Relaxed point defects in GaAlSbAsBe2Te2 (P21)

Each is one defect in a periodic cell, named by the atoms that it adds and removes. Nearby atoms may have rearranged, and its site needn't be the most stable one. Unless it was free, the lattice is the bulk crystal's, which may come from another functional.

One interstitial H atom (Al8As8Be16Ga8HSb8Te16, charge +1), loosely relaxed in r2SCAN+rVV10:
65
Lattice="8.1735 -5.7632 0.0058 8.1735 5.7632 0.0058 -0.017 0 16.3202" pbc="T T T"
Al 5.028 2.777 0.875
Al 5.019 -3.023 1.027
As 3.044 -1.563 1.041
Sb 7.148 -1.499 1.064
As 11.233 -1.549 1.085
Sb 7.168 4.247 1.069
Ga 9.262 -3.014 1.2
Ga 9.255 2.718 1.181
Sb 5.104 1.148 2.96
Al 2.862 -0.222 3.079
Al 11.2 -0.143 3.097
Ga 15.411 0.052 3.145
Ga 7.412 -0.024 3.207
As 9.255 -4.341 3.291
As 9.323 1.426 3.296
Sb 13.249 1.439 3.305
H 4.728 2.544 4.013
Be 9.208 -3.117 5.186
Be 9.211 2.652 5.186
Be 5.102 -2.967 5.274
Te 3.025 -1.637 5.309
Te 7.201 -1.635 5.311
Te 11.176 -1.596 5.333
Te 7.206 4.148 5.27
Be 5.11 2.911 5.419
Te 9.189 -4.488 7.208
Be 3.031 -0.123 7.233
Be 7.181 -0.131 7.249
Be 15.333 -0.129 7.246
Te 5.109 1.262 7.181
Te 9.189 1.289 7.216
Te 13.285 1.29 7.222
Be 11.219 -0.091 7.27
Be 5.119 -2.995 9.179
Be 9.176 -3.006 9.173
Te 3.06 -1.595 9.187
Te 7.152 -1.599 9.205
Te 11.232 -1.594 9.196
Be 5.116 2.77 9.152
Be 9.173 2.766 9.179
Te 7.147 4.165 9.196
Te 9.149 -4.494 11.115
Be 3.055 -0.069 11.12
Be 11.231 -0.069 11.135
Te 5.138 1.242 11.064
Te 13.311 1.247 11.102
Te 9.15 1.27 11.116
Be 7.14 -0.21 11.235
Be 15.311 -0.209 11.238
Sb 3.109 -1.456 13.081
As 7.081 -1.488 13.093
Sb 11.282 -1.451 13.097
As 7.087 4.286 13.094
Ga 9.109 -2.828 13.231
Al 5.184 2.756 13.243
Ga 9.109 2.936 13.232
Al 5.181 -3.02 13.298
Ga 7.079 -0.132 15.146
Ga 15.248 -0.133 15.17
As 5.103 1.326 15.232
Sb 9.175 -4.384 15.311
Al 3.132 -0.133 15.334
As 13.284 1.341 15.323
Sb 9.187 1.353 15.294
Al 11.331 -0.139 15.36

One interstitial H atom (Al8As8Be16Ga8HSb8Te16, charge -1), loosely relaxed in r2SCAN+rVV10:
65
Lattice="8.1735 -5.7632 0.0058 8.1735 5.7632 0.0058 -0.017 0 16.3202" pbc="T T T"
Al 4.966 -3.031 0.997
As 2.996 -1.601 0.982
Sb 7.05 -1.455 1.035
Sb 6.939 4.134 1.041
As 11.159 -1.505 1.065
Al 4.673 2.47 1.073
Ga 9.16 -2.939 1.188
H 3.292 1.295 1.206
Ga 9.149 2.773 1.189
Al 3.046 0.21 2.631
Al 11.162 -0.096 3.062
Ga 15.402 0.014 3.056
Ga 7.276 0.051 3.148
As 9.198 -4.313 3.237
As 9.265 1.429 3.27
Sb 13.25 1.439 3.276
Sb 5.171 1.459 3.429
Be 9.178 -3.093 5.128
Te 3.017 -1.524 5.122
Be 9.243 2.731 5.121
Be 5.041 -2.897 5.209
Te 7.181 -1.613 5.261
Te 11.19 -1.612 5.267
Be 5.128 2.866 5.323
Te 7.2 4.193 5.266
Be 3.04 -0.137 7.123
Te 9.191 -4.467 7.169
Be 7.159 -0.107 7.195
Be 11.205 -0.099 7.195
Be 15.325 -0.09 7.205
Te 5.099 1.304 7.215
Te 9.186 1.311 7.152
Te 13.26 1.318 7.163
Be 5.093 -2.992 9.129
Be 9.165 -2.998 9.13
Te 3.044 -1.58 9.122
Be 9.163 2.767 9.123
Te 7.136 -1.588 9.166
Te 11.218 -1.578 9.166
Be 5.105 2.774 9.161
Te 7.136 4.186 9.17
Te 9.137 -4.485 11.079
Be 3.04 -0.081 11.075
Be 11.205 -0.071 11.114
Te 5.118 1.258 11.078
Te 9.129 1.282 11.078
Te 13.286 1.26 11.073
Be 7.121 -0.21 11.205
Be 15.294 -0.203 11.219
As 7.064 -1.484 13.063
Sb 11.245 -1.453 13.085
Sb 3.075 -1.439 13.052
As 7.067 4.296 13.076
Ga 9.071 -2.856 13.236
Ga 9.084 2.932 13.222
Al 5.15 -3.003 13.278
Al 5.166 2.769 13.275
Ga 7.057 -0.12 15.122
Ga 15.226 -0.174 15.206
As 5.093 1.323 15.234
Sb 9.134 -4.393 15.326
Al 3.114 -0.124 15.335
Al 11.305 -0.119 15.348
As 13.274 1.339 15.284
Sb 9.158 1.373 15.296

One interstitial H atom (Al8As8Be16Ga8HSb8Te16, atomic moments summing to 0.5 μB), loosely relaxed in r2SCAN+rVV10:
65
Lattice="8.1735 -5.7632 0.0058 8.1735 5.7632 0.0058 -0.017 0 16.3202" pbc="T T T"
Al 4.971 -3.035 1.008
As 3.014 -1.582 0.978
Sb 7.05 -1.453 1.028
Al 4.557 2.434 0.99
As 11.131 -1.489 1.062
Sb 6.959 4.093 1.117
Ga 9.145 -2.947 1.189
H 3.294 1.306 1.213
Ga 9.196 2.748 1.197
Al 3.065 0.206 2.662
Al 11.187 -0.104 3.08
Ga 7.332 0.045 3.135
Ga 15.414 0.019 3.115
As 9.217 -4.305 3.244
As 9.304 1.434 3.283
Sb 13.264 1.445 3.289
Sb 5.241 1.503 3.435
Be 9.187 -3.083 5.139
Te 3.055 -1.492 5.117
Be 9.267 2.748 5.124
Be 5.062 -2.891 5.222
Te 7.19 -1.592 5.26
Te 11.196 -1.605 5.279
Be 5.148 2.92 5.332
Te 7.23 4.212 5.296
Be 3.047 -0.118 7.128
Te 9.197 -4.455 7.172
Be 7.171 -0.093 7.2
Be 11.214 -0.088 7.209
Be 15.333 -0.07 7.233
Te 5.109 1.311 7.186
Te 9.2 1.323 7.151
Te 13.266 1.325 7.17
Be 5.091 -2.984 9.133
Be 9.166 -2.989 9.135
Te 3.042 -1.577 9.113
Be 5.103 2.784 9.146
Be 9.161 2.776 9.122
Te 7.137 -1.586 9.166
Te 11.217 -1.577 9.172
Te 7.133 4.187 9.177
Te 9.125 -4.49 11.078
Be 3.033 -0.076 11.058
Be 11.187 -0.077 11.121
Te 5.111 1.256 11.055
Te 9.118 1.279 11.071
Te 13.273 1.253 11.074
Be 7.116 -0.212 11.202
Be 15.281 -0.198 11.216
Sb 3.067 -1.463 13.015
As 7.052 -1.49 13.066
Sb 11.21 -1.48 13.091
As 7.049 4.281 13.066
Ga 9.035 -2.892 13.24
Al 5.143 2.762 13.237
Ga 9.072 2.923 13.203
Al 5.146 -3.017 13.272
Ga 7.059 -0.12 15.117
Ga 15.159 -0.21 15.19
As 5.076 1.308 15.188
Al 3.106 -0.159 15.286
Al 11.283 -0.124 15.333
As 13.248 1.334 15.296
Sb 9.153 1.382 15.288
Sb 9.106 -4.446 15.355
